Relaxed structures: Pnma PtSi(100) on I4/mmm NbGa3(001)

2 cells of PtSi(100) on 3 of NbGa3(001), with [010] along [100]; the film is strained by +4.8% and −4.4% in the plane and +0.1% along its normal. The learned potential PET-MAD placed the film on the substrate, for up to three pairs of terminations. DFT then relaxed up to 6 Å on each side of the interface, with the rest of the substrate held and the rest of the film rigid, and the same atoms of each slab alone.

The interface (27 Ga, 9 Nb, 20 Pt and 20 Si atoms), relaxed in r2SCAN+rVV10:
76
Lattice="3.7789 0 0 0 11.3368 0 0 0 40.32" pbc="T T F"
Ga 1.885 0.005 7.251
Ga 0.001 1.897 7.264
Ga 1.885 3.784 7.251
Ga 0.001 5.676 7.264
Ga 1.885 7.563 7.251
Ga 0.001 9.454 7.264
Ga 1.895 1.889 9.424
Ga 1.895 5.668 9.424
Ga 1.895 9.447 9.424
Nb 0.003 3.777 9.585
Nb 0.003 7.556 9.585
Nb 0.003 11.335 9.585
Ga 1.891 0.002 11.684
Ga 0.003 1.89 11.684
Ga 1.891 3.781 11.684
Ga 0.003 5.668 11.684
Ga 1.891 7.56 11.684
Ga 0.003 9.447 11.684
Ga 0.005 0.013 13.938
Nb 1.895 1.906 13.861
Ga 0.005 3.787 13.911
Nb 1.895 5.678 13.887
Ga 0.005 7.559 13.905
Nb 1.895 9.443 13.875
Ga 1.9 0.018 16.077
Ga 0.007 1.916 16.118
Ga 1.894 3.759 16.119
Ga 0.008 5.677 16.065
Ga 1.895 7.603 16.107
Ga 0.005 9.435 16.069
Nb 0.016 11.254 18.072
Nb 0.006 3.835 18.234
Ga 1.894 5.736 18.253
Nb 0.005 7.708 18.264
Ga 1.901 1.833 18.729
Ga 1.906 9.559 19.031
Si 3.775 6.03 20.112
Si 0.022 0.871 20.339
Pt 1.858 7.473 20.836
Pt 0.001 9.8 20.995
Pt 0.006 4.01 21.246
Pt 1.903 1.926 21.329
Si 1.903 5.25 21.945
Si 1.921 10.962 22.02
Si 0.219 8.092 22.708
Si 0.16 2.419 23.052
Pt 2.182 6.87 23.727
Pt 0.288 10.301 23.918
Pt 2.115 1.141 23.998
Pt 0.294 4.7 23.994
Si 2.138 9.078 24.786
Si 2.136 3.475 24.861
Si 0.072 0.639 25.739
Si 0.072 6.307 25.739
Pt 1.96 1.895 26.646
Pt 1.96 7.563 26.646
Pt 0.077 4.036 26.742
Pt 0.077 9.704 26.742
Si 1.969 5.289 27.647
Si 1.969 10.957 27.647
Si 0.093 2.491 28.583
Si 0.093 8.159 28.583
Pt 1.986 1.25 29.412
Pt 1.986 6.918 29.412
Pt 0.084 4.772 29.524
Pt 0.084 10.441 29.524
Si 1.973 3.512 30.502
Si 1.973 9.18 30.502
Si 0.073 0.655 31.45
Si 0.073 6.323 31.45
Pt 1.958 1.818 32.24
Pt 1.958 7.487 32.24
Pt 0.078 4.046 32.348
Pt 0.078 9.714 32.348
Si 1.97 5.232 33.12
Si 1.97 10.901 33.12

The strained slab of Pnma PtSi(100) alone (20 Pt and 20 Si atoms), relaxed in r2SCAN+rVV10:
40
Lattice="3.7789 0 0 0 11.3368 0 0 0 25.92" pbc="T T F"
Si 3.746 0.795 6.504
Si 3.745 6.464 6.504
Pt 1.843 1.978 7.286
Pt 1.843 7.646 7.286
Pt 3.749 4.215 7.423
Pt 3.749 9.883 7.423
Si 1.871 5.365 8.17
Si 1.871 11.033 8.17
Si 0.209 2.458 9.106
Si 0.209 8.127 9.106
Pt 2.195 1.173 10.098
Pt 2.195 6.841 10.098
Pt 0.349 4.691 10.242
Pt 0.349 10.359 10.242
Si 2.184 3.441 11.046
Si 2.184 9.11 11.046
Si 0.071 0.662 11.992
Si 0.071 6.33 11.992
Pt 1.959 1.918 12.899
Pt 1.959 7.587 12.899
Pt 0.076 4.059 12.995
Pt 0.076 9.728 12.995
Si 1.968 5.312 13.9
Si 1.968 10.981 13.9
Si 0.092 2.514 14.836
Si 0.092 8.183 14.836
Pt 1.986 1.273 15.665
Pt 1.986 6.941 15.665
Pt 0.084 4.796 15.777
Pt 0.084 10.464 15.777
Si 1.972 3.535 16.755
Si 1.972 9.204 16.755
Si 0.072 0.678 17.703
Si 0.072 6.347 17.703
Pt 1.957 1.842 18.493
Pt 1.957 7.51 18.493
Pt 0.077 4.069 18.601
Pt 0.077 9.738 18.601
Si 1.969 5.256 19.373
Si 1.969 10.924 19.373

The interface (27 Ga, 9 Nb, 20 Pt and 20 Si atoms), relaxed in r2SCAN+rVV10:
76
Lattice="3.7789 0 0 0 11.3368 0 0 0 40.32" pbc="T T F"
Ga 0.009 3.773 7.26
Ga 0.009 7.551 7.26
Ga 0.009 11.33 7.26
Nb 1.894 1.888 7.735
Nb 1.894 5.667 7.735
Nb 1.894 9.446 7.735
Ga 1.894 -0.001 9.769
Ga 0.004 1.89 9.77
Ga 1.894 3.778 9.769
Ga 0.004 5.669 9.77
Ga 1.894 7.557 9.769
Ga 0.004 9.448 9.77
Ga 1.893 1.888 11.885
Ga 1.893 5.667 11.885
Ga 1.893 9.446 11.885
Nb 0.002 -0.001 12.023
Nb 0.002 3.778 12.023
Nb 0.002 7.557 12.023
Ga 1.899 0.006 14.127
Ga 3.778 1.894 14.128
Ga 1.885 3.779 14.113
Ga 3.772 5.671 14.114
Ga 1.894 7.556 14.134
Ga 0.009 9.438 14.15
Ga 0.03 11.334 16.231
Ga 0.002 3.76 16.256
Nb 1.873 5.653 16.309
Ga 0.016 7.559 16.309
Nb 1.892 1.906 16.409
Nb 1.938 9.431 16.49
Ga 3.697 5.648 18.194
Ga 1.929 0.087 18.352
Ga 1.811 3.785 18.536
Ga 3.723 2.005 18.622
Ga 0.052 9.39 18.593
Ga 1.895 7.523 18.681
Si 0.586 11.218 20.312
Si 0.446 5.66 20.43
Pt 2.585 1.169 21.035
Pt 0.79 3.336 21.022
Pt 2.287 6.911 21.143
Pt 0.376 9.025 21.183
Si 2.574 4.553 21.988
Si 2.301 10.237 22.039
Si 0.444 1.733 22.871
Si 0.396 7.369 22.946
Pt 2.279 0.466 23.874
Pt 0.325 3.946 23.939
Pt 2.261 6.117 23.893
Pt 0.399 9.626 23.975
Si 2.258 2.735 24.836
Si 2.295 8.4 24.849
Si 0.468 5.581 25.739
Si 0.468 11.249 25.739
Pt 2.356 1.169 26.647
Pt 2.356 6.837 26.647
Pt 0.473 3.309 26.743
Pt 0.473 8.978 26.743
Si 2.365 4.563 27.647
Si 2.365 10.231 27.647
Si 0.49 1.764 28.583
Si 0.49 7.433 28.583
Pt 2.383 0.523 29.412
Pt 2.383 6.191 29.412
Pt 0.481 4.046 29.524
Pt 0.481 9.714 29.524
Si 2.37 2.785 30.502
Si 2.37 8.454 30.502
Si 0.47 5.597 31.45
Si 0.47 11.265 31.45
Pt 2.355 1.092 32.24
Pt 2.355 6.76 32.24
Pt 0.475 3.32 32.349
Pt 0.475 8.988 32.349
Si 2.367 4.506 33.121
Si 2.367 10.174 33.121
